Relaxed structures: P63/mmc La(0001) on Pmmn Ag3Sn(001)

12 cells of La(0001) on 5 of Ag3Sn(001), with [11-20] along [110]; the film is strained by +2.7% and −4.5% in the plane and +1.0% along its normal. The learned potential PET-MAD placed the film on the substrate, for up to three pairs of terminations. DFT then relaxed up to 6 Å on each side of the interface, with the rest of the substrate held and the rest of the film rigid, and the same atoms of each slab alone.

The strained slab of P63/mmc La(0001) alone (La48), relaxed in r2SCAN+rVV10:
48
Lattice="4.7635 6.0215 0 -14.2905 12.0431 0 0 0 22.4" pbc="T T F"
La 0.806 4.16 6.948
La -2.675 4.552 6.872
La 3.184 7.183 6.936
La -0.264 7.593 6.882
La -3.966 8.169 6.939
La -7.42 8.597 6.882
La -1.581 11.172 6.937
La -5.064 11.573 6.883
La -8.727 12.156 6.944
La -12.213 12.579 6.898
La -6.35 15.173 6.917
La -9.82 15.623 6.892
La -2.281 6.62 9.676
La 0.096 9.635 9.71
La -7.061 10.647 9.705
La -4.658 13.648 9.692
La -11.82 14.641 9.715
La -9.452 17.651 9.714
La -1.113 3.076 9.803
La 1.269 6.086 9.81
La -5.873 7.092 9.806
La -3.486 10.105 9.8
La -10.635 11.108 9.798
La -8.242 14.123 9.791
La 0.395 4.427 12.854
La -3.177 4.928 12.854
La 2.777 7.437 12.854
La -0.796 7.939 12.854
La -4.368 8.441 12.854
La -7.941 8.943 12.854
La -1.987 11.452 12.854
La -5.559 11.954 12.854
La -9.132 12.455 12.854
La -12.705 12.957 12.854
La -6.75 15.466 12.854
La -10.323 15.968 12.854
La 0.069 2.144 15.601
La 2.451 5.155 15.601
La -1.122 5.657 15.601
La -4.695 6.158 15.601
La 1.26 8.667 15.601
La -2.313 9.169 15.601
La -5.885 9.671 15.601
La -9.458 10.173 15.601
La -3.504 12.682 15.601
La -7.076 13.183 15.601
La -10.649 13.685 15.601
La -8.267 16.696 15.601
